Relaxed structures: amorphous SiO2/HfO2 with an oxide layer of 50% B and 50% Ga

Each slab has the added oxide between SiO2 below and HfO2 above. Learned potentials melted, quenched and relaxed it. DFT then relaxed only its middle, for up to 12 steps.

A slab (B4Ga4Hf24O108Si24), relaxed in r2SCAN:
164
Lattice="10.5 0 0 0 10.5 0 0 0 29" pbc="T T F"
O 0.076 7.246 5.372
O 2.615 6.814 5.548
O 7.717 6.801 5.901
O 5.443 2.107 6.039
O 3.907 4.44 5.953
O 1.752 9.341 6.014
O 6.523 4.466 6.09
Si 1.427 7.761 6.124
O 3.986 0.092 6.198
O 5.176 6.732 6.19
Si 9.23 7.217 6.301
Si 3.738 6.014 6.381
O 6.92 10.473 6.384
Si 5.208 3.607 6.516
O 9.103 8.836 6.487
Si 5.449 0.635 6.718
Si 6.545 5.991 6.657
Si 2.524 10.424 6.946
O 1.488 1.186 7.172
Si 8.323 10.082 7.155
O 9.539 5.99 7.345
O 9.348 0.839 7.357
O 10.342 3.313 7.386
O 1.266 7.563 7.74
Si 0.108 1.765 7.866
O 3.376 6.123 7.966
O 5.057 3.62 8.132
Si 10.142 4.735 8.166
O 5.37 0.556 8.338
O 6.45 5.825 8.308
O 2.964 9.984 8.464
O 7.96 9.428 8.581
Si 2.001 6.512 8.737
O 1.083 5.178 8.777
Si 5.653 4.68 9.195
Si 4.172 0.146 9.343
O 0.374 1.817 9.434
O 9.204 4.271 9.448
O 3.534 1.422 10.175
O 6.464 3.676 10.187
O 4.681 5.465 10.203
O 2.277 7.131 10.184
Si 8.254 9.683 10.155
O 4.72 9.6 10.433
O 9.828 10.123 10.456
O 7.448 0.497 10.666
Si 0.074 1.017 10.783
Si 9.376 3.892 11.006
O 7.848 8.451 11.098
O 9.359 2.122 11.389
O 0.192 4.561 11.575
O 1.378 0.951 11.669
Si 2.938 1.564 11.721
Si 6.655 3.665 11.798
Si 4.913 5.743 11.779
Si 2.472 7.205 11.8
O 8.132 4.29 11.919
Si 7.922 1.2 12.042
O 6.063 6.837 11.966
Si 4.391 9.602 12.042
O 3.139 8.598 12.213
O 6.75 2.202 12.441
O 2.931 3.019 12.364
O 3.474 6.059 12.368
Si 6.922 8.123 12.412
O 1.084 6.892 12.5
O 3.874 0.531 12.557
O 5.489 4.446 12.555
O 5.805 9.249 12.741
Si 0.282 5.537 12.915
O 9.3 6.165 13.133
O 8.464 0.289 13.183
O 7.858 7.915 13.721
B 9.04 7.235 13.912
Ga 2.313 3.468 14.062
O 0.873 4.621 14.051
O 1.879 1.853 14.764
O 9.991 7.58 14.842
O 4.287 7.38 14.854
Ga 8.168 0.477 15.037
O 9.17 1.965 15.434
O 3.172 4.492 15.394
Ga 4.537 5.7 15.422
O 6.25 4.981 15.529
O 2.779 9.128 15.58
O 6.543 10.417 15.58
Ga 0.41 1.815 15.722
B 3.858 8.319 15.729
O 9.546 9.78 15.688
O 8.697 5.249 15.802
B 10.14 8.547 15.759
B 7.417 5.528 16.069
O 0.313 8.37 16.98
O 4.505 8.481 17.004
O 0.773 3.202 17.077
O 0.795 0.573 17.305
O 7.136 6.193 17.27
O 4.21 0.526 17.417
O 0.839 5.7 17.372
O 4.22 5.85 17.352
Hf 2.556 9.913 17.412
Hf 6.115 9.961 17.443
O 4.321 3.3 17.46
Hf 2.538 4.476 17.543
Hf 9.62 4.473 17.459
O 7.791 8.703 17.477
O 7.89 0.709 17.592
O 7.692 3.598 17.598
Hf 5.908 4.468 17.897
Hf 9.427 9.838 17.856
O 2.435 8.335 18.682
Hf 0.713 7.101 18.806
Hf 0.8 1.934 18.944
Hf 4.257 1.888 18.939
Hf 4.255 7.252 18.866
Hf 7.673 7.303 18.914
Hf 7.774 2.091 18.992
O 2.444 3.117 19.07
O 9.63 3.097 19.057
O 9.395 5.807 19.093
O 5.905 8.375 19.1
O 9.568 8.331 19.231
O 2.476 0.563 19.349
O 5.995 0.6 19.301
O 2.522 5.828 19.306
O 9.625 0.597 19.435
O 5.963 3.087 19.363
O 5.922 5.833 19.412
O 0.748 1.713 21.033
O 4.238 1.713 21.032
O 7.744 1.708 21.03
O 0.751 6.96 21.014
O 4.234 6.961 21.015
O 7.744 6.955 21.012
O 0.746 4.431 21.225
O 4.246 4.432 21.226
O 7.746 4.426 21.216
O 0.749 9.685 21.215
O 4.244 9.685 21.215
O 7.746 9.681 21.209
Hf 2.496 0.304 21.513
Hf 5.996 0.299 21.508
Hf 9.498 0.298 21.508
Hf 2.496 5.548 21.504
Hf 5.997 5.543 21.499
Hf 9.496 5.542 21.499
Hf 0.746 2.961 22.62
Hf 4.246 2.962 22.619
Hf 7.746 2.959 22.616
Hf 0.748 8.208 22.6
Hf 4.244 8.21 22.601
Hf 7.746 8.207 22.595
O 2.495 1.666 22.995
O 5.996 1.663 22.985
O 9.496 1.661 22.988
O 2.496 4.111 23.038
O 5.999 4.108 23.038
O 9.492 4.106 23.037
O 2.494 6.916 22.979
O 5.994 6.914 22.966
O 9.497 6.911 22.967
O 2.496 9.358 23.032
O 5.998 9.354 23.027
O 9.495 9.352 23.025

A slab (B4Ga4Hf24O108Si24), relaxed in r2SCAN:
164
Lattice="10.5 0 0 0 10.5 0 0 0 29" pbc="T T F"
O 3.533 9.895 5.411
O 1.272 0.677 5.5
O 3.287 2.171 5.467
O 3.229 7.18 5.76
O 9.991 2.781 5.854
Si 2.821 0.724 6.014
O 2.45 4.68 5.977
O 9.232 0.253 6.203
O 5.011 3.895 6.154
Si 0.002 1.269 6.261
O 7.404 2.807 6.31
Si 3.462 3.5 6.373
Si 3.416 8.642 6.441
Si 2.376 6.126 6.672
Si 8.826 3.444 6.782
O 0.836 6.633 6.834
O 8.62 5.064 6.88
Si 6.089 3.212 7.158
O 1.993 8.897 7.237
O 7.237 9.408 7.328
O 4.726 8.61 7.375
Si 8.752 9.887 7.502
O 3.221 0.674 7.62
O 6.768 6.92 7.574
O 9.786 8.64 7.675
O 0.48 1.343 7.82
Si 0.744 7.982 7.764
O 5.498 1.942 7.98
O 3.233 3.182 7.973
Si 7.53 5.58 7.996
Si 6.188 8.374 7.992
O 6.457 4.384 8.209
O 3.021 6.167 8.186
O 9.069 2.975 8.323
Si 3.953 1.817 8.522
O 8.807 0.345 8.822
Si 9.789 1.639 8.881
O 1.154 7.549 9.304
O 8.055 5.717 9.561
Si 2.659 6.972 9.567
O 6.149 8.674 9.56
O 3.618 8.215 9.972
O 3.593 1.655 10.068
O 10.427 1.861 10.324
Si 4.972 8.799 10.645
O 2.863 5.972 10.837
O 8.416 3.391 10.888
Si 7.755 4.857 10.916
O 6.186 4.494 11.211
O 4.77 10.255 11.248
Si 9.802 2.797 11.483
Si 3.919 1.095 11.572
O 0.282 4.082 11.764
O 5.519 7.901 11.861
O 4.95 2.197 12.18
O 8.319 5.661 12.222
Si 5.499 3.683 12.436
Si 3.16 5.753 12.39
O 2.714 0.744 12.573
O 4.19 4.606 12.74
O 9.63 1.955 12.806
O 1.715 5.693 13.152
O 8.088 8.045 13.197
Si 0.902 4.229 13.251
O 3.662 7.089 13.314
Si 5.276 7.538 13.389
Si 7.806 6.465 13.511
O 2.027 3.18 13.579
O 6.627 3.443 13.627
O 6.191 6.25 13.675
O 8.193 10.316 13.882
Ga 1.871 1.45 14.057
B 8.239 9.022 14.147
Ga 9.248 1.194 14.372
O 10.282 4.29 14.396
O 5.539 8.559 14.575
O 4.823 0.252 14.694
B 6.631 2.677 14.758
Hf 2.132 7.183 14.886
O 0.214 7.447 14.873
O 8.396 6.139 14.988
O 0.416 1.103 15.122
B 4.484 1.466 15.199
B 5.516 9.741 15.283
O 7.797 2.187 15.357
O 5.414 2.437 15.363
O 3.164 1.705 15.55
O 8.435 8.586 15.46
O 2.778 8.805 15.734
O 2.626 5.606 15.799
Si 9.447 7.174 15.816
Ga 0.001 4.19 16.132
O 6.156 9.858 16.482
O 9.861 5.802 16.843
O 1.403 3.712 17.248
O 9.547 7.984 17.326
Ga 7.83 2.105 17.365
O 9.29 3.42 17.419
O 6.774 3.786 17.406
O 8.77 0.425 17.538
Hf 7.798 9.08 17.492
Hf 2.798 2.08 17.598
O 3.965 3.709 17.575
O 4.132 7.141 17.603
O 7.036 7.098 17.56
O 1.588 7.168 17.617
O 3.652 0.225 17.665
Hf 2.824 8.796 17.708
Hf 7.923 5.325 17.832
Hf 2.754 5.462 17.81
O 6.425 1.698 18.622
O 1.168 1.743 18.78
O 1.135 9.296 18.775
Hf 0.084 7.204 18.933
Hf 5.156 0.185 19.041
Hf 5.393 3.66 18.988
Hf 5.488 7.181 19.039
O 6.447 9.11 19.038
Hf 10.213 0.217 19.054
Hf 0.107 3.564 19.054
O 1.215 5.327 19.223
O 6.522 5.379 19.333
O 9.205 5.477 19.418
O 3.968 2.005 19.466
O 4.033 5.422 19.489
O 3.975 8.896 19.5
O 9.144 8.967 19.501
O 9.252 2.028 19.592
O 5.127 0.209 21.131
O 10.379 0.199 21.145
O 5.128 3.706 21.131
O 10.38 3.701 21.148
O 5.129 7.208 21.127
O 10.38 7.203 21.148
O 2.6 0.203 21.326
O 7.852 0.212 21.338
O 2.603 3.706 21.329
O 7.854 3.709 21.336
O 2.6 7.206 21.325
O 7.856 7.211 21.337
Hf 3.72 1.955 21.612
Hf 8.971 1.959 21.632
Hf 3.719 5.458 21.612
Hf 8.971 5.459 21.632
Hf 3.719 8.956 21.61
Hf 8.97 8.961 21.63
Hf 1.138 0.202 22.725
Hf 6.379 0.211 22.72
Hf 1.14 3.702 22.727
Hf 6.381 3.71 22.719
Hf 1.139 7.204 22.727
Hf 6.381 7.21 22.716
O 2.29 1.952 23.144
O 5.089 1.962 23.088
O 10.348 1.953 23.1
O 2.286 5.457 23.144
O 5.088 5.463 23.086
O 7.528 5.461 23.149
O 10.343 5.451 23.105
O 2.287 8.95 23.144
O 5.088 8.96 23.084
O 7.528 8.962 23.15
O 10.343 8.959 23.104
O 7.531 1.962 23.154

A slab (B4Ga4Hf24O108Si24), relaxed in r2SCAN:
164
Lattice="10.5 0 0 0 10.5 0 0 0 28" pbc="T T F"
O 6.418 1.572 5.001
O 6.151 4.342 5.027
O 4.098 6.416 5.002
O 1.29 6.825 5.047
O 9.166 7.465 5.147
O 8.534 3.008 5.174
O 7.341 9.453 5.308
O 0.769 2.7 5.573
Si 6.956 3.012 5.571
O 10.021 4.987 5.636
Si 5.498 5.743 5.635
O 6.619 6.899 5.579
O 4.811 10.078 5.566
Si 2.75 7.057 5.741
Si 6.309 0.128 5.761
Si 10.364 6.546 5.777
Si 7.791 7.989 5.861
O 2.642 0.963 6.031
Si 9.867 3.431 5.982
O 2.774 8.665 5.972
Si 3.431 10.082 6.395
Si 2.055 2.389 6.529
O 3.116 3.634 6.55
O 5.06 5.32 7.141
O 2.64 6.227 7.135
O 6.863 2.955 7.204
O 6.517 0.387 7.346
O 10.346 6.828 7.388
Si 3.524 4.917 7.494
O 8.091 8.083 7.469
O 9.66 3.035 7.556
O 3.594 10.123 8.002
O 1.585 2.335 8.088
Si 6.589 1.735 8.231
Si 9.029 7.041 8.308
O 8.13 5.674 8.482
Si 0.286 3.086 8.74
O 5.19 2.067 8.969
O 3.457 4.576 9.039
O 0.45 4.629 9.214
O 7.631 1.446 9.439
Si 2.946 10.034 9.494
O 1.33 10.131 9.585
O 6.043 4.709 9.83
O 9.76 7.138 9.754
O 0.02 2.111 9.997
Si 7.448 5.483 9.988
O 1.793 6.728 10.105
O 3.273 0.936 10.235
Si 0.383 5.988 10.152
Si 4.493 4.753 10.269
O 3.47 8.704 10.281
O 9.478 10.275 10.289
Si 4.516 1.912 10.427
Si 0.358 0.578 10.466
Si 8.02 0.362 10.577
O 7.092 9.556 10.635
O 7.096 6.924 10.651
O 8.404 4.579 10.938
O 4.164 6.147 10.997
Si 2.998 7.293 11.026
O 4.222 3.361 11.084
O 5.452 1.075 11.47
O 10.495 5.473 11.641
Si 7 8.227 11.599
B 9.497 4.516 11.792
O 0.605 0.803 12.078
O 8.132 1.158 12.054
O 5.583 8.412 12.349
O 2.533 7.502 12.523
O 8.235 8.195 12.648
Ga 4.791 10.008 12.573
O 9.671 3.567 12.722
Ga 6.507 1.793 12.831
O 3.095 10.39 12.798
Ga 9.724 1.817 12.93
O 6.669 3.521 13.188
O 0.131 8.845 13.662
Hf 1.55 0.003 13.943
O 5.917 0.374 13.852
B 5.575 3.95 13.895
Ga 1.521 7.504 13.98
Si 9.052 8.5 14.015
O 4.515 3.09 14.051
O 10.184 1.115 14.548
O 5.606 5.19 14.498
O 8.313 9.74 14.777
O 0.784 6.227 14.949
O 9.076 7.188 14.966
O 2.347 8.85 15.022
O 2.35 1.213 15.213
B 10.08 6.438 15.564
Hf 6.254 9.946 15.642
Hf 3.949 2.159 15.725
O 4.655 8.83 15.683
Si 5.346 5.191 16.104
B 3.324 8.965 16.056
Hf 9.359 0.525 16.36
O 5.356 0.994 16.436
O 5.427 3.585 16.495
O 3.862 5.643 16.555
O 9.887 5.908 16.805
O 7.983 1.938 16.913
O 6.434 5.982 16.977
O 0.134 9.681 16.968
O 7.609 9.842 17.113
O 2.93 9.284 17.29
O 0.095 2.129 17.548
O 3.437 2.358 17.707
Hf 5.61 2.596 18.273
O 1.909 7.112 18.296
Hf 3.394 5.816 18.483
Hf 0.253 5.928 18.549
Hf 1.28 9.176 18.462
Hf 8.818 2.576 18.582
Hf 1.727 2.371 18.709
O 1.829 4.496 18.709
O 7.158 3.805 18.763
Hf 6.621 6.055 18.936
O 7.353 7.809 19.038
O 9.019 0.581 19.107
O 5.886 0.724 19.137
O 4.823 7.107 19.125
Hf 7.363 9.799 19.071
O 1.575 0.495 19.222
O 9.839 4.207 19.222
O 4.728 4.279 19.159
O 10.207 7.755 19.209
O 3.243 2.39 20.787
O 8.493 2.39 20.79
O 3.243 5.892 20.787
O 8.493 5.891 20.789
O 3.244 9.39 20.787
O 8.493 9.388 20.789
O 0.52 2.387 20.989
O 5.772 2.389 20.985
O 0.521 5.886 20.987
O 5.772 5.888 20.984
O 0.521 9.387 20.986
O 5.771 9.389 20.983
Hf 4.66 0.64 21.271
Hf 9.91 0.635 21.274
Hf 4.66 4.14 21.27
Hf 9.909 4.136 21.275
Hf 4.659 7.639 21.269
Hf 9.908 7.636 21.274
Hf 1.996 2.386 22.374
Hf 7.245 2.388 22.375
Hf 1.996 5.886 22.374
Hf 7.246 5.888 22.375
Hf 1.997 9.385 22.373
Hf 7.244 9.388 22.373
O 3.293 0.638 22.743
O 8.542 0.637 22.747
O 3.291 4.138 22.742
O 8.541 4.14 22.748
O 3.293 7.639 22.745
O 8.542 7.639 22.749
O 0.851 0.635 22.799
O 6.1 0.639 22.796
O 0.851 4.137 22.802
O 6.1 4.14 22.798
O 0.852 7.636 22.799
O 6.101 7.639 22.796

A slab (B4Ga4Hf24O108Si24), relaxed in r2SCAN:
164
Lattice="10.5 0 0 0 10.5 0 0 0 28" pbc="T T F"
O 2.559 4.74 5.126
O 4.433 6.752 5.14
O 5.259 4.156 5.196
O 10.474 4.151 5.463
Si 4.066 5.213 5.574
O 2.59 8.597 5.572
O 5.133 9.379 5.635
O 5.955 1.586 5.68
O 7.864 3.404 5.873
O 10.284 9.016 5.851
Si 4.122 8.143 5.979
Si 6.244 3.152 6.06
Si 1.242 4.993 6.077
O 0.971 6.608 6.109
O 7.634 10.082 6.137
Si 6.064 0.06 6.294
Si 1.165 8.214 6.28
Si 9.262 3.897 6.538
Si 8.955 9.348 6.776
O 3.843 5.244 7.173
O 9.126 5.378 7.18
O 8.441 7.936 7.35
O 5.896 3.523 7.606
O 1.379 4.453 7.629
O 4.256 7.725 7.577
O 5.434 0.229 7.794
O 9.848 2.943 7.752
O 1.408 8.662 7.813
O 6.817 6.023 7.953
Si 8.358 6.497 8.03
O 9.446 10.3 7.99
Si 3.867 6.323 8.367
Si 0.545 3.571 8.726
Si 6.134 4.733 8.667
Si 6.272 0.328 9.15
O 7.575 1.338 9.169
O 2.55 6.762 9.17
Si 2.176 8.36 9.204
Si 8.56 0.008 9.328
O 4.889 5.615 9.34
O 7.237 9.499 9.325
O 1.507 2.466 9.393
O 3.379 9.43 9.354
O 9.007 6.642 9.493
O 10.359 4.457 9.905
O 6.44 4.006 10.124
O 3.973 3.064 10.227
O 5.206 0.609 10.286
Si 2.557 2.386 10.642
Si 9.663 5.718 10.646
Si 3.883 10.257 10.64
O 1.499 8.47 10.683
O 9.281 10.417 10.769
O 2.764 0.826 11.076
Si 5.172 3.676 11.158
O 0.235 6.484 11.573
O 8.457 5.492 11.71
O 4.415 9.21 11.769
O 2.021 3.203 11.883
Si 1.48 7.418 11.924
O 4.538 4.936 12.022
Si 8.497 0.181 12.189
O 2.736 6.432 12.2
O 7.035 9.938 12.18
O 5.592 2.631 12.313
O 8.38 1.738 12.452
B 3.414 5.342 12.639
Si 5.68 9.293 12.778
O 10.108 4.072 13.008
Si 8.837 5.007 13.21
Ga 7.104 2.665 13.296
O 6.031 7.787 13.342
O 1.307 8.294 13.273
Ga 1.23 3.559 13.406
O 9.334 10.042 13.443
O 7.568 4.301 13.883
O 2.949 4.689 13.861
O 5.171 10.029 14.101
O 9.194 6.177 14.347
O 1.947 0.035 14.534
B 6.419 7.75 14.624
Si 1.778 8.937 14.665
O 1.133 2.327 14.771
O 6.675 1.945 14.977
Ga 5.09 0.982 15.052
O 7.537 8.458 15.139
B 2.062 1.266 15.22
O 3.47 1.875 15.161
O 3.079 8.255 15.297
Hf 9.182 9.588 15.28
B 9.493 5.546 15.531
Hf 3.683 3.926 15.642
O 5.818 7.051 15.64
O 10.438 4.607 15.661
O 0.436 8.667 15.708
O 9.066 0.677 16.505
O 1.626 1.14 16.652
Hf 0.266 2.869 16.699
O 8.758 5.953 16.68
O 5.587 0.645 16.815
O 5.316 3.397 16.789
O 2.13 3.851 16.777
O 4.18 5.538 16.765
Hf 3.848 7.546 16.966
Hf 6.98 2.29 17.062
O 8.784 3.197 17.062
Hf 7.262 7.444 17.1
O 1.892 6.832 17.228
O 8.782 8.709 17.428
Ga 0.362 7.775 17.602
O 5.7 8.449 17.84
O 3.321 9.342 17.938
Hf 1.953 0.248 18.417
Hf 2.008 5.143 18.438
Hf 9.151 10.487 18.438
O 0.246 4.011 18.452
Hf 5.15 4.764 18.507
Hf 8.821 4.803 18.472
O 0.446 9.36 18.497
Hf 5.133 10.281 18.48
O 7.218 0.896 18.749
O 7.001 3.748 18.658
O 0.11 1.337 18.837
O 7.203 6.336 18.776
O 3.776 6.539 18.949
O 10.435 6.489 18.886
O 3.685 1.148 18.965
O 3.534 3.919 18.998
O 1.896 0.053 20.558
O 5.394 0.054 20.558
O 8.898 0.053 20.558
O 1.894 5.304 20.556
O 5.396 5.305 20.556
O 8.897 5.304 20.555
O 1.896 2.579 20.75
O 8.893 2.58 20.75
O 1.895 7.831 20.748
O 8.895 7.83 20.75
O 5.396 2.579 20.752
O 5.396 7.831 20.751
Hf 0.144 1.464 21.04
Hf 3.645 1.464 21.041
Hf 7.144 1.465 21.041
Hf 0.144 6.715 21.038
Hf 3.645 6.715 21.038
Hf 7.145 6.715 21.039
Hf 1.896 4.05 22.139
Hf 5.396 4.051 22.139
Hf 8.895 4.051 22.139
Hf 1.896 9.3 22.14
Hf 5.396 9.301 22.141
Hf 8.897 9.3 22.141
O 0.146 0.095 22.515
O 3.645 0.094 22.516
O 7.145 0.093 22.515
O 0.144 5.345 22.513
O 3.644 5.345 22.513
O 7.147 5.344 22.512
O 0.145 2.903 22.562
O 3.645 2.903 22.565
O 7.145 2.903 22.568
O 0.146 8.152 22.564
O 3.644 8.153 22.564
O 7.146 8.152 22.566

A slab (B4Ga4Hf24O108Si24), relaxed in r2SCAN:
164
Lattice="10.5 0 0 0 10.5 0 0 0 29" pbc="T T F"
O 8.712 0.802 5.43
O 0.924 1.578 5.544
O 3.571 0.845 5.597
O 3.072 6.178 5.585
O 9.361 3.34 5.672
O 2.744 3.464 5.686
O 6.132 10.405 5.828
O 8.337 8.736 5.871
Si 9.87 1.815 6.009
O 0.664 5.128 5.993
Si 2.43 1.911 6.114
O 8.807 6.131 6.081
O 4.128 8.732 6.056
Si 2.249 4.91 6.234
Si 7.721 10.218 6.173
Si 9.651 4.77 6.415
Si 4.583 10.281 6.355
Si 3.612 7.319 6.642
Si 8.448 7.494 6.912
O 4.711 6.505 7.52
O 9.931 1.533 7.613
O 7.008 7.413 7.605
O 2.51 1.845 7.741
O 2.352 7.602 7.651
O 7.852 10.403 7.786
O 2.392 4.998 7.859
O 4.439 0.126 7.958
O 9.295 4.494 7.988
O 9.434 7.773 8.189
O 7.606 2.42 8.282
O 6.715 4.896 8.37
Si 6.062 6.389 8.38
Si 8.604 1.15 8.467
Si 7.96 3.932 8.74
Si 2.115 6.365 8.69
Si 3.667 1.329 8.759
O 4.771 2.489 9.135
O 0.7 6.495 9.466
Si 9.797 7.262 9.656
O 3.181 6.409 9.913
O 5.759 6.873 9.886
O 2.745 0.837 9.998
O 8.993 1.096 10.036
O 8.622 6.243 10.162
O 8.438 3.711 10.274
O 9.773 8.482 10.741
Si 5.283 2.388 10.754
Si 4.397 6.994 10.789
Si 8.372 2.261 10.99
O 6.794 1.937 11.157
O 4.986 3.846 11.352
O 4.159 8.454 11.365
Si 2.919 0.95 11.61
O 4.529 1.265 11.646
Si 8.097 6.09 11.69
B 5.544 4.98 11.83
O 6.901 5.062 12.006
O 4.727 6.036 12.078
Si 8.922 8.735 12.123
O 7.759 7.578 12.214
O 8.06 10.099 12.249
O 2.253 2.258 12.278
O 9.105 2.4 12.397
O 2.294 10.246 12.425
O 9.394 5.625 12.572
Ga 3.006 8.656 12.74
O 2.042 7.191 13.13
O 2.075 4.552 13.192
O 9.942 8.639 13.358
Si 1.975 2.999 13.668
Hf 7.16 0.295 13.826
Si 9.404 2.571 13.984
Si 1.974 5.908 14.03
O 0.495 2.526 14.195
Si 9.506 5.459 14.153
O 5.238 0.117 14.3
O 3.701 8.788 14.497
O 8.928 4.023 14.569
O 8.427 1.516 14.699
O 0.487 5.761 14.726
O 2.969 2.901 14.948
Ga 9.94 8.128 15.046
B 4.674 9.646 15.027
O 8.724 6.551 15.11
O 7.498 9.452 15.159
O 2.933 5.938 15.405
O 1.059 8.339 15.861
Ga 2.984 4.146 16.252
Hf 2.973 8.048 16.332
O 4.873 9.292 16.345
B 8.07 9.618 16.393
O 9.31 9.078 16.505
O 6.671 4.96 16.63
Ga 8.317 5.62 16.741
O 2.476 9.65 17.546
O 7.467 10.19 17.474
O 1.685 4.029 17.576
O 4.219 4.123 17.634
O 9.246 4.218 17.695
O 9.418 6.824 17.816
O 4.202 7.23 17.833
O 1.61 7.044 17.933
O 6.781 7.349 17.947
Hf 0.446 8.968 17.966
Hf 5.584 5.617 18.124
O 10.225 0.241 18.246
Hf 0.435 5.391 18.342
Hf 5.727 9.063 18.26
O 5.015 0.529 18.641
O 6.996 1.906 19.122
B 5.63 1.649 19.165
Hf 8.589 0.222 19.327
Hf 2.939 0.03 19.392
O 2.261 1.864 19.379
Hf 3.051 3.681 19.359
Hf 8.355 3.651 19.453
O 7.104 5.302 19.453
Hf 2.929 7.162 19.545
Hf 8.191 7.269 19.476
O 9.633 8.773 19.718
O 7.146 9.091 19.736
O 1.845 5.346 19.817
O 1.749 8.922 19.784
O 4.365 8.855 19.847
O 4.79 2.457 19.881
O 4.392 5.525 19.892
O 9.453 2.033 19.955
O 9.652 5.378 19.965
O 3.271 0.224 21.567
O 8.524 0.218 21.565
O 3.272 3.711 21.558
O 8.526 3.729 21.557
O 3.277 7.2 21.563
O 8.529 7.229 21.556
O 5.801 3.72 21.745
O 5.802 7.217 21.747
O 0.55 0.22 21.771
O 5.796 0.221 21.761
O 0.549 3.722 21.759
O 0.556 7.223 21.756
Hf 4.68 1.972 22.047
Hf 9.937 1.972 22.05
Hf 4.681 5.467 22.041
Hf 9.937 5.475 22.043
Hf 4.688 8.966 22.045
Hf 9.937 8.97 22.054
Hf 7.268 0.222 23.145
Hf 2.021 3.718 23.146
Hf 7.265 3.724 23.137
Hf 2.02 7.214 23.148
Hf 7.27 7.22 23.138
Hf 2.021 0.218 23.155
O 3.311 1.971 23.523
O 8.557 1.979 23.512
O 3.31 5.458 23.517
O 8.557 5.479 23.508
O 3.312 8.962 23.512
O 8.56 8.971 23.521
O 0.87 1.973 23.58
O 6.118 1.977 23.57
O 0.867 5.473 23.575
O 6.116 5.471 23.567
O 0.872 8.965 23.585
O 6.121 8.968 23.569

A slab (B4Ga4Hf24O108Si24), relaxed in r2SCAN:
164
Lattice="10.5 0 0 0 10.5 0 0 0 29" pbc="T T F"
O 4.519 5.859 5.412
O 4.384 8.617 5.513
O 6.736 7.377 5.551
O 4.951 3.143 5.746
O 5.227 0.574 5.948
O 8.844 5.83 5.889
Si 5.155 7.275 5.934
O 8.979 3.137 6.088
O 2.621 10.382 6.2
O 0.638 4.596 6.345
Si 4.517 4.554 6.403
Si 4.161 9.939 6.42
Si 8.043 7.101 6.485
O 9.036 8.365 6.547
O 8.569 0.456 6.594
Si 9.541 4.578 6.604
O 1.422 2.11 6.655
Si 5.426 1.963 6.763
Si 8.461 1.982 7.11
O 3.075 4.313 7.096
Si 1.598 0.597 7.236
Si 1.624 3.633 7.21
O 6.899 2.22 7.329
Si 9.264 9.726 7.384
O 0.322 10.137 7.429
O 5.689 4.797 7.51
O 5.017 7.252 7.561
O 7.51 6.721 7.983
O 4.508 1.939 8.117
O 4.37 9.854 8.059
O 9.303 4.631 8.238
Si 6.006 6.187 8.282
O 9.339 2.092 8.491
O 2.257 0.732 8.714
O 1.1 3.578 8.763
Si 3.866 0.668 8.901
O 8.564 9.489 8.851
Si 10.008 3.449 9.123
O 5.648 5.961 9.794
O 9.9 7.609 10.236
Si 8.697 8.726 10.288
O 4.532 0.973 10.375
O 9.556 3.476 10.651
O 5.847 3.551 10.846
O 1.752 6.359 10.822
O 7.156 1.367 10.904
O 7.361 8.013 10.919
Si 5.21 5.032 11.027
Si 5.664 1.931 11.14
O 3.644 4.688 11.131
Si 0.676 7.508 11.251
O 9.19 9.888 11.341
O 1.184 9.083 11.382
Ga 8.576 2.263 11.543
Si 2.296 5.187 11.838
O 0.275 1.306 11.921
O 1.306 3.893 12.092
Si 0.124 10.146 12.058
O 5.643 6.105 12.198
Si 6.997 7.042 12.21
O 8.115 5.899 12.365
O 2.657 1.671 12.626
O 5.259 1.906 12.721
Si 1.23 2.398 12.747
O 0.308 6.964 12.72
O 8.627 2.512 13.305
O 2.68 5.645 13.35
Ga 9.515 5.986 13.414
O 6.939 8.057 13.494
Si 3.969 1.454 13.559
O 0.068 9.801 13.611
O 3.584 7.809 13.749
O 4.134 10.354 13.803
B 3.207 6.561 14.204
O 0.794 2.533 14.345
Si 4.149 9.015 14.646
B 6.83 8.688 14.694
O 3.725 2.273 14.919
O 9.347 4.777 14.948
O 9.348 7.228 14.86
Hf 8.991 2.545 15.195
O 5.594 8.692 15.35
Hf 10.032 9.137 15.346
O 7.809 9.396 15.308
O 3.328 6.25 15.526
O 9.564 0.664 15.732
Ga 2.152 2.72 15.662
O 1.288 7.884 15.661
O 7.188 1.746 15.929
Si 9.132 6.06 15.969
O 3.374 9.239 16.084
B 1.962 8.864 16.466
O 1.103 9.979 16.505
O 7.693 6.372 16.57
O 1.884 4.226 16.672
B 6.541 2.57 16.822
Hf 1.884 6.204 16.863
O 9.882 2.922 17.068
O 10.271 6.225 17.146
Ga 7.748 10.333 17.07
O 7.252 3.704 17.216
O 1.914 1.876 17.345
O 5.375 2.229 17.417
Hf 0.061 0.948 17.542
O 9.126 8.899 17.451
O 2.276 8.207 17.774
Hf 4.563 8.867 17.886
O 5.009 6.877 17.956
O 6.126 10.107 18.021
O 8.607 1.044 18.23
Hf 6.786 5.621 18.191
Hf 1.959 3.339 18.72
Hf 8.717 3.077 18.837
O 2.426 5.386 18.756
Hf 9.2 7.324 18.773
O 8.617 5.134 18.902
O 3.692 10.371 18.935
O 5.378 4.626 19.1
O 0.61 0.136 19.229
Hf 5.229 1.421 19.186
O 7.319 7.361 19.373
Hf 1.913 9.338 19.519
O 0.195 2.91 19.579
Hf 4.141 5.986 19.575
O 3.583 2.601 19.676
O 0.305 7.937 19.748
O 6.973 2.444 19.756
O 3.73 8.002 19.793
O 1.901 1.195 21.417
O 5.394 1.193 21.418
O 8.888 1.193 21.419
O 5.391 6.446 21.396
O 8.89 6.448 21.393
O 1.898 6.451 21.392
O 1.898 3.721 21.602
O 5.394 3.719 21.613
O 8.894 3.718 21.608
O 1.9 8.978 21.59
O 5.403 8.976 21.593
O 8.898 8.976 21.591
Hf 0.146 2.607 21.9
Hf 3.645 2.603 21.904
Hf 7.143 2.605 21.906
Hf 0.149 7.861 21.871
Hf 3.65 7.859 21.872
Hf 7.148 7.858 21.875
Hf 1.897 5.199 22.981
Hf 5.394 5.199 22.988
Hf 8.895 5.199 22.983
Hf 1.901 10.437 22.995
Hf 5.401 10.437 22.997
Hf 8.899 10.437 22.996
O 0.145 6.491 23.342
O 3.643 6.491 23.35
O 0.148 1.232 23.37
O 3.647 1.231 23.379
O 7.143 1.233 23.38
O 3.642 4.049 23.425
O 0.148 4.052 23.417
O 7.146 4.052 23.423
O 7.143 6.492 23.351
O 0.15 9.289 23.409
O 3.651 9.287 23.409
O 7.152 9.288 23.414
